Relaxed surfaces of Ta6Ga2Ge9As (C2)

Miller indices refer to the conventional cell with roughly a = 14.4 Å, b = 8.6 Å, c = 9.9 Å, beta = 109.8°. A slab's termination, or an adsorbate's site, needn't be the most stable one. Unless it was free, the lattice is the bulk crystal's, which may come from another functional.

A (001) slab (4 As, 8 Ga, 36 Ge and 24 Ta atoms), relaxed in r2SCAN:
72
Lattice="8.3767 0 0 3.9618 7.3806 0 0 0 32.0722" pbc="T T F"
As 11.474 5.983 7.418
Ge 4.513 3.318 7.537
Ga 1.884 3.031 7.671
Ge 3.478 0.136 7.806
Ta 6.047 1.034 7.858
Ge 7.084 3.524 7.983
Ta 9.027 5.403 8.007
Ge 8.592 1 8.13
Ta 5.521 5.792 8.355
Ge 4.482 1.929 9.769
Ta 3.126 4.349 9.848
Ge 9.975 6.736 9.983
Ta 1.959 1.195 10.103
Ge 8.898 3.651 10.093
Ga 7.469 6.122 10.22
Ta 7.101 1.697 10.504
Ge 5.753 4.164 10.491
Ge 4.171 6.654 10.611
Ge 9.994 5.09 12.131
Ta 4.602 0.202 12.243
Ge 3.075 2.614 12.17
Ga 8.956 1.982 12.51
Ge 5.982 6.896 12.524
Ta 7.466 4.451 12.564
Ge 7.178 0.072 12.86
Ge 5.646 2.551 12.903
Ta 4.159 4.968 12.915
Ge 3.08 1.03 14.462
Ta 10.055 3.495 14.522
Ge 8.491 5.914 14.496
Ge 7.461 2.759 14.819
Ta 0.54 0.313 14.87
Ga 6.012 5.23 14.875
Ta 5.662 0.821 15.205
Ge 4.275 3.299 15.208
As 11.103 5.797 15.282
As 8.567 4.28 16.79
Ge 1.658 1.734 16.864
Ta 7.147 6.72 16.868
Ga 7.512 1.116 17.198
Ta 6.056 3.613 17.202
Ge 4.589 6.052 17.254
Ta 2.714 4.115 17.55
Ge 4.223 1.713 17.611
Ge 9.699 6.637 17.576
Ge 1.669 0.172 19.169
Ta 8.619 2.625 19.157
Ge 7.091 5.03 19.212
Ge 6.059 1.931 19.548
Ta 11.473 6.847 19.508
Ga 4.567 4.367 19.563
Ta 8.194 7.361 19.83
Ge 2.83 2.467 19.902
Ge 9.714 4.922 19.941
Ge 7.128 3.412 21.461
Ge 8.574 0.841 21.582
Ta 5.695 5.867 21.568
Ga 6.037 0.255 21.853
Ta 4.607 2.779 21.969
Ge 3.124 5.208 21.98
Ge 8.273 5.717 22.089
Ta 9.653 3.243 22.224
Ge 2.768 0.903 22.303
Ta 7.249 1.815 23.717
Ge 5.604 4.224 23.942
Ta 9.895 5.922 24.065
Ge 4.093 6.746 24.089
Ta 6.778 6.482 24.214
Ge 4.822 0.94 24.266
Ga 3.025 3.714 24.401
Ge 1.529 1.533 24.536
As 8.228 4.041 24.655

A (10-1) slab (6 As, 12 Ga, 54 Ge and 36 Ta atoms), relaxed in r2SCAN:
108
Lattice="8.6003 0 0 0 14.4429 0 0 0 27.3985" pbc="T T F"
Ge 0.679 4.9 7.437
Ge 5.054 12.087 7.406
As 3.68 4.805 7.517
Ge 7.979 11.965 7.555
Ga 5.882 2.205 7.794
Ge 2.591 2.324 7.811
Ta 6.433 4.916 7.847
Ga 1.542 9.38 7.789
Ge 6.88 9.586 7.804
Ta 2.159 12.074 7.805
Ta 8.54 2.423 7.973
Ge 4.932 7.074 8.035
Ta 4.207 9.65 7.985
Ge 0.579 14.246 8.045
Ge 7.889 7.009 8.208
Ge 3.575 14.157 8.181
Ta 6.415 14.078 8.426
Ta 2.161 6.826 8.456
Ge 4.952 3.882 9.72
Ge 0.637 11.157 9.713
Ge 7.925 3.983 9.917
Ta 2.152 4.08 9.85
Ge 3.626 11.218 9.917
Ta 6.447 11.264 9.903
Ga 1.384 1.415 10.103
Ta 4.255 1.379 10.078
Ga 5.671 8.639 10.113
Ge 7.154 1.471 10.222
Ta 8.539 8.646 10.151
Ge 2.832 8.736 10.228
Ta 6.404 6.052 10.535
Ta 2.135 13.28 10.547
Ge 7.948 13.403 10.526
As 3.635 6.17 10.567
Ge 0.654 6.133 10.67
Ge 4.989 13.337 10.671
Ge 0.725 3.103 12.097
Ge 4.977 10.315 12.111
Ge 3.598 3.081 12.152
Ta 6.45 3.16 12.201
As 7.885 10.307 12.171
Ta 2.108 10.391 12.203
Ge 2.835 0.571 12.52
Ga 5.703 0.567 12.52
Ge 7.116 7.745 12.539
Ga 1.393 7.795 12.533
Ta 8.571 0.588 12.557
Ta 4.261 7.783 12.552
Ta 2.143 5.224 12.913
Ge 7.901 5.237 12.923
Ta 6.442 12.409 12.944
Ge 0.709 12.526 12.941
Ge 3.593 12.483 12.916
Ge 4.984 5.246 12.998
Ge 4.984 2.265 14.401
Ta 2.143 2.287 14.485
Ge 7.901 2.273 14.476
Ge 0.709 9.427 14.458
Ge 3.593 9.47 14.482
Ta 6.442 9.544 14.454
Ta 8.571 6.923 14.842
Ta 4.261 14.17 14.847
Ge 2.835 6.94 14.878
Ga 5.703 6.943 14.878
Ga 1.393 14.158 14.866
Ge 7.116 14.208 14.859
Ge 3.598 4.429 15.246
Ta 6.45 4.35 15.198
Ta 2.108 11.562 15.195
As 7.885 11.646 15.228
Ge 0.725 4.408 15.301
Ge 4.977 11.638 15.288
Ge 0.654 1.377 16.729
Ge 4.989 8.616 16.728
As 3.635 1.341 16.831
Ta 6.404 1.458 16.863
Ge 7.948 8.55 16.873
Ta 2.135 8.673 16.852
Ge 7.154 6.039 17.177
Ge 2.832 13.217 17.171
Ta 8.539 13.307 17.248
Ga 1.384 6.096 17.295
Ta 4.255 6.131 17.32
Ga 5.671 13.315 17.285
Ta 2.152 3.43 17.548
Ge 7.925 3.527 17.482
Ge 3.626 10.735 17.481
Ta 6.447 10.69 17.495
Ge 4.952 3.628 17.678
Ge 0.637 10.796 17.686
Ta 2.161 0.684 18.943
Ta 6.415 7.875 18.973
Ge 7.889 0.501 19.19
Ge 3.575 7.796 19.218
Ge 4.932 0.436 19.364
Ta 8.54 5.087 19.425
Ge 0.579 7.708 19.354
Ta 4.207 12.303 19.413
Ta 6.433 2.594 19.552
Ge 2.591 5.186 19.588
Ga 5.882 5.305 19.605
Ta 2.159 9.879 19.593
Ge 6.88 12.368 19.595
Ga 1.542 12.573 19.609
Ge 7.979 9.988 19.844
As 3.68 2.706 19.881
Ge 0.679 2.61 19.961
Ge 5.054 9.866 19.993

A (110) slab (4 As, 8 Ga, 36 Ge and 24 Ta atoms), relaxed in r2SCAN with the first 30 atoms held:
72
Lattice="8.3767 0 0 -2.8758 9.4854 0 0 0 28.8123" pbc="T T F"
Ge 6.369 0.711 11.646
Ge 4.907 5.439 11.645
Ta 2.368 4.66 11.683
Ta 0.927 9.402 11.71
Ta 0.537 0.173 12.301
Ta -0.932 4.92 12.266
Ge 0.852 6.795 12.821
Ge 2.288 2.111 12.874
Ta 4.864 2.811 12.86
Ta 3.404 7.546 12.875
Ge 7.436 2.328 13.481
Ge 5.961 7.028 13.473
Ge 4.936 0.238 14.096
Ge 0.884 4.166 14.062
Ge 3.462 4.91 14.104
As -0.542 8.903 14.059
Ga 5.978 4.474 14.709
Ga 4.54 9.212 14.708
Ta 0.892 1.601 15.313
Ge 3.425 2.419 15.285
Ta -0.531 6.387 15.317
As 1.983 7.169 15.275
Ta 5.961 1.883 15.898
Ta 4.477 6.625 15.888
Ge -0.639 3.788 16.507
Ta 1.928 4.532 16.483
Ge -2.099 8.516 16.534
Ta 0.486 9.235 16.461
Ge 4.498 4.028 17.102
Ge 3.078 8.808 17.142
Ga 3.258 1.322 7.573
Ga 1.835 5.997 7.581
As -1.874 8.14 7.827
Ge -0.447 3.575 7.966
Ta 5.422 3.042 8.229
Ta 4.034 7.771 8.23
Ge 5.373 0.397 8.448
Ta 2.001 3.341 8.802
Ge 3.894 5.156 8.788
Ta 0.531 8.074 8.752
Ta 7.763 1.091 9.32
Ta 6.351 5.849 9.323
Ge 1.987 0.687 9.811
Ge 0.527 5.425 9.802
Ge 3.842 2.496 10.442
Ge 2.393 7.321 10.425
Ge 6.432 3.225 10.53
Ge 4.969 7.99 10.564
Ga 0.522 2.767 11.098
Ga -0.924 7.519 11.1
Ge 7.776 1.129 17.703
Ge 6.293 5.851 17.721
Ge 1.979 1.877 17.755
Ge 0.51 6.616 17.802
Ga 4.482 1.405 18.408
Ga 3.037 6.137 18.392
Ta 6.353 3.287 18.811
Ta 4.887 8.013 18.872
Ge 0.492 4.074 18.985
Ge -0.942 8.831 19.006
Ta 3.054 3.575 19.519
Ta 1.63 8.314 19.567
Ta 0.425 1.501 20.07
Ta -1.036 6.225 20.091
Ge 6.363 0.662 20.18
Ge 4.781 5.615 20.319
Ge 3.066 1.062 20.701
Ge 1.604 5.733 20.718
Ge 5.118 3.312 21.304
Ge -0.745 3.705 21.348
As 3.595 7.695 21.318
Ge -2.204 8.512 21.347

A (11-1) slab (4 As, 8 Ga, 36 Ge and 24 Ta atoms), relaxed in r2SCAN with the first 27 atoms held:
72
Lattice="8.3767 0 0 1.086 10.9112 0 0 0 27.7808" pbc="T T F"
Ge 4.929 8.424 11.715
Ta 9.304 10.281 11.656
Ta 6.037 10.865 11.927
Ta 6.343 5.991 12.149
Ge 2.372 7.788 12.142
Ga 7.444 8.445 12.429
Ge 7.84 3.616 12.661
Ge 3.776 5.451 12.663
Ge 8.913 6.026 12.947
Ge 0.974 1.196 13.223
Ta 5.307 3.023 13.225
Ta 1.999 3.624 13.475
As 6.749 0.559 13.742
Ta 3.404 9.67 13.76
Ga 3.454 1.222 14.021
Ge 4.907 7.278 14.244
Ge 9.229 9.073 14.22
Ge 5.961 9.681 14.551
Ge 6.381 4.857 14.845
Ta 2.368 6.722 14.79
Ta 7.445 7.303 15.052
Ta 7.777 2.405 15.315
Ge 3.82 4.271 15.308
Ga 0.504 4.899 15.587
As 0.897 0.074 15.803
Ge 5.191 1.917 15.847
Ge 1.992 2.539 16.107
Ge 5.328 4.977 7.668
Ta 7.877 5.785 7.862
Ge 1.063 3.469 7.972
Ge 2.027 6.057 8.19
As 6.188 7.472 8.521
Ge 2.458 0.952 8.607
Ta 6.925 3.058 8.591
Ge 8.168 0.676 8.789
Ta 3.501 3.516 8.795
Ga 5.008 1.136 9.002
Ta 4.921 9.559 9.287
Ge 2.396 8.834 9.448
Ge 7.481 9.673 9.835
Ta 3.926 6.571 9.993
Ta 8.856 7.191 10.248
Ge 7.891 4.759 10.255
Ge 5.338 4.204 10.531
Ta 0.946 2.329 10.652
Ga 2.032 4.817 10.797
Ge 6.739 1.735 10.985
Ge 3.459 10.866 11.087
Ge 3.547 2.37 11.331
Ta 7.86 10.487 16.442
Ge 3.469 8.476 16.476
Ta 3.405 0.041 16.561
Ge 0.867 7.933 16.868
Ta 4.909 6.174 16.961
Ga 5.991 8.678 17.157
Ge 6.358 3.746 17.519
Ge 2.332 5.62 17.507
Ge 7.489 6.11 17.555
Ta 3.752 3.195 17.881
Ge 7.846 1.332 18.177
Ta 0.587 3.766 18.217
Ta 1.955 9.832 18.28
Ge 5.117 0.952 18.561
Ga 2.062 1.316 18.855
Ge 7.832 9.227 19.051
Ge 3.301 7.526 19.234
Ge 4.569 9.864 19.165
Ta 0.72 6.938 19.419
Ta 5.949 7.317 19.446
Ge 4.748 4.956 19.539
Ga 7.239 5.064 20.142
As 1.223 4.674 20.56

A (001) slab with H added as an adsorbate (2 As, 4 Ga, 18 Ge, 1 H and 12 Ta atoms), relaxed in RPBE with the first 18 atoms held:
37
Lattice="8.4947 0 0 4.0181 7.4843 0 0 0 22.8417" pbc="T T F"
As 11.635 6.027 6.17
Ge 4.567 3.333 6.281
Ga 1.9 3.094 6.352
Ge 3.525 0.162 6.584
Ta 6.13 1.047 6.624
Ge 7.186 3.589 6.743
Ge 8.705 0.989 6.839
Ta 9.136 5.503 6.761
Ta 5.602 5.88 7.123
Ge 4.548 1.957 8.59
Ta 3.176 4.416 8.641
Ta 1.987 1.234 8.806
Ge 10.143 6.819 8.759
Ge 9.056 3.693 8.855
Ga 7.572 6.221 9.046
Ta 7.204 1.722 9.218
Ge 5.86 4.231 9.309
Ge 4.298 6.738 9.402
Ge 10.131 5.156 10.934
Ta 4.664 0.216 11.047
Ge 3.107 2.585 11.029
Ga 9.034 2.005 11.304
Ta 7.588 4.571 11.526
Ge 6.096 7.004 11.49
Ge 7.263 0.024 11.62
Ge 5.742 2.626 11.75
Ta 4.215 5.036 11.691
Ta 10.281 3.607 13.207
Ge 8.66 6.075 13.459
Ta 0.446 0.303 13.589
Ge 3.065 1.116 13.592
Ge 7.811 2.737 13.763
Ta 5.805 0.872 13.902
Ga 6.018 5.524 13.944
Ge 4.518 3.318 14.035
As 11.338 5.81 14.167
H 5.344 0.66 15.632

A (001) slab with H added as an adsorbate (2 As, 4 Ga, 18 Ge, 1 H and 12 Ta atoms), relaxed in RPBE with the first 18 atoms held:
37
Lattice="8.4947 0 0 4.0181 7.4843 0 0 0 22.8417" pbc="T T F"
As 11.635 6.027 6.17
Ge 4.567 3.333 6.281
Ga 1.9 3.094 6.352
Ge 3.525 0.162 6.584
Ta 6.13 1.047 6.624
Ge 7.186 3.589 6.743
Ge 8.705 0.989 6.839
Ta 9.136 5.503 6.761
Ta 5.602 5.88 7.123
Ge 4.548 1.957 8.59
Ta 3.176 4.416 8.641
Ta 1.987 1.234 8.806
Ge 10.143 6.819 8.759
Ge 9.056 3.693 8.855
Ga 7.572 6.221 9.046
Ta 7.204 1.722 9.218
Ge 5.86 4.231 9.309
Ge 4.298 6.738 9.402
Ge 10.133 5.155 10.92
Ge 3.105 2.596 11.031
Ta 4.684 0.23 11.103
Ga 9.025 2.016 11.292
Ta 7.603 4.565 11.525
Ge 6.088 7.019 11.468
Ge 7.292 0.035 11.6
Ta 4.196 5.053 11.739
Ge 5.724 2.674 11.772
Ta 10.243 3.597 13.195
Ge 8.61 6.05 13.482
Ta 0.468 0.271 13.608
Ge 3.049 1.137 13.55
Ta 5.768 0.846 13.719
Ge 7.801 2.694 13.787
Ga 6.018 5.328 13.84
Ge 4.432 3.296 14.094
As 11.231 5.837 14.142
H 5.456 6.698 14.876

A (001) slab with H added as an adsorbate (2 As, 4 Ga, 18 Ge, 1 H and 12 Ta atoms), relaxed in RPBE with the first 18 atoms held:
37
Lattice="8.4947 0 0 4.0181 7.4843 0 0 0 22.8417" pbc="T T F"
As 11.635 6.027 6.17
Ge 4.567 3.333 6.281
Ga 1.9 3.094 6.352
Ge 3.525 0.162 6.584
Ta 6.13 1.047 6.624
Ge 7.186 3.589 6.743
Ge 8.705 0.989 6.839
Ta 9.136 5.503 6.761
Ta 5.602 5.88 7.123
Ge 4.548 1.957 8.59
Ta 3.176 4.416 8.641
Ta 1.987 1.234 8.806
Ge 10.143 6.819 8.759
Ge 9.056 3.693 8.855
Ga 7.572 6.221 9.046
Ta 7.204 1.722 9.218
Ge 5.86 4.231 9.309
Ge 4.298 6.738 9.402
Ge 10.142 5.133 10.94
Ge 3.115 2.579 11.03
Ta 4.681 0.192 11.131
Ga 9.036 1.995 11.291
Ta 7.57 4.613 11.491
Ge 6.095 7.001 11.46
Ge 7.281 0.013 11.617
Ta 4.25 5.022 11.675
Ge 5.751 2.641 11.755
Ta 10.271 3.551 13.194
Ge 8.694 6.029 13.546
Ge 3.032 1.104 13.561
Ta 0.307 0.305 13.675
Ge 7.781 2.862 13.662
Ta 5.868 0.866 13.821
Ga 6.037 5.587 13.957
Ge 4.567 3.294 14.115
As 11.423 5.626 14.142
H 7.425 0.67 15.02

A (001) slab with N added as an adsorbate (2 As, 4 Ga, 18 Ge, 1 N and 12 Ta atoms), relaxed in RPBE with the first 18 atoms held:
37
Lattice="8.4947 0 0 4.0181 7.4843 0 0 0 22.8417" pbc="T T F"
As 11.635 6.027 6.17
Ge 4.567 3.333 6.281
Ga 1.9 3.094 6.352
Ge 3.525 0.162 6.584
Ta 6.13 1.047 6.624
Ge 7.186 3.589 6.743
Ge 8.705 0.989 6.839
Ta 9.136 5.503 6.761
Ta 5.602 5.88 7.123
Ge 4.548 1.957 8.59
Ta 3.176 4.416 8.641
Ta 1.987 1.234 8.806
Ge 10.143 6.819 8.759
Ge 9.056 3.693 8.855
Ga 7.572 6.221 9.046
Ta 7.204 1.722 9.218
Ge 5.86 4.231 9.309
Ge 4.298 6.738 9.402
Ge 10.143 5.148 10.922
Ge 3.137 2.58 11.025
Ta 4.665 0.196 11.063
Ga 8.977 2.069 11.397
Ge 6.096 7.01 11.431
Ta 7.568 4.611 11.456
Ge 7.273 0.049 11.626
Ta 4.246 5.037 11.683
Ge 5.766 2.659 11.845
Ta 10.336 3.611 13.205
Ge 8.732 6.052 13.448
Ge 3.03 1.055 13.553
Ta 0.382 0.304 13.69
Ta 5.875 0.882 13.827
Ga 6.101 5.388 13.996
As 11.432 5.701 14.129
Ge 4.404 3.205 14.213
Ge 7.905 3.305 14.216
N 7.568 1.366 14.749

A (001) slab with N added as an adsorbate (2 As, 4 Ga, 18 Ge, 1 N and 12 Ta atoms), relaxed in RPBE with the first 18 atoms held:
37
Lattice="8.4947 0 0 4.0181 7.4843 0 0 0 22.8417" pbc="T T F"
As 11.635 6.027 6.17
Ge 4.567 3.333 6.281
Ga 1.9 3.094 6.352
Ge 3.525 0.162 6.584
Ta 6.13 1.047 6.624
Ge 7.186 3.589 6.743
Ge 8.705 0.989 6.839
Ta 9.136 5.503 6.761
Ta 5.602 5.88 7.123
Ge 4.548 1.957 8.59
Ta 3.176 4.416 8.641
Ta 1.987 1.234 8.806
Ge 10.143 6.819 8.759
Ge 9.056 3.693 8.855
Ga 7.572 6.221 9.046
Ta 7.204 1.722 9.218
Ge 5.86 4.231 9.309
Ge 4.298 6.738 9.402
Ge 10.122 5.154 10.926
Ge 3.094 2.596 11.02
Ta 4.682 0.205 11.122
Ga 9.028 2.012 11.29
Ta 7.587 4.516 11.544
Ge 6.096 6.929 11.488
Ge 7.309 0.022 11.608
Ge 5.705 2.63 11.697
Ta 4.214 5.021 11.691
Ta 10.162 3.495 13.346
Ge 3.156 0.968 13.465
Ge 8.661 5.971 13.494
Ta 0.457 0.474 13.667
Ta 5.776 0.793 13.717
Ge 7.375 2.898 13.922
Ge 4.363 3.289 14.07
Ga 5.892 5.544 14.073
As 11.301 5.856 14.131
N 9.224 2.277 14.574

A (001) slab (2 As, 4 Ga, 18 Ge and 12 Ta atoms), relaxed in RPBE with the first 18 atoms held:
36
Lattice="8.4947 0 0 4.0181 7.4843 0 0 0 22.8417" pbc="T T F"
As 11.635 6.027 6.17
Ge 4.567 3.333 6.281
Ga 1.9 3.094 6.352
Ge 3.525 0.162 6.584
Ta 6.13 1.047 6.624
Ge 7.186 3.589 6.743
Ge 8.705 0.989 6.839
Ta 9.136 5.503 6.761
Ta 5.602 5.88 7.123
Ge 4.548 1.957 8.59
Ta 3.176 4.416 8.641
Ta 1.987 1.234 8.806
Ge 10.143 6.819 8.759
Ge 9.056 3.693 8.855
Ga 7.572 6.221 9.046
Ta 7.204 1.722 9.218
Ge 5.86 4.231 9.309
Ge 4.298 6.738 9.402
Ge 10.129 5.144 10.937
Ge 3.101 2.581 11.033
Ta 4.678 0.212 11.122
Ga 9.035 2.015 11.298
Ta 7.578 4.576 11.529
Ge 6.083 7.001 11.485
Ge 7.295 0.03 11.587
Ge 5.729 2.66 11.746
Ta 4.214 5.031 11.695
Ta 10.265 3.593 13.215
Ge 8.627 6.028 13.503
Ta 0.435 0.3 13.582
Ge 3.038 1.112 13.613
Ta 5.777 0.839 13.716
Ge 7.796 2.716 13.757
Ga 5.98 5.531 13.972
Ge 4.499 3.298 14.057
As 11.306 5.827 14.165
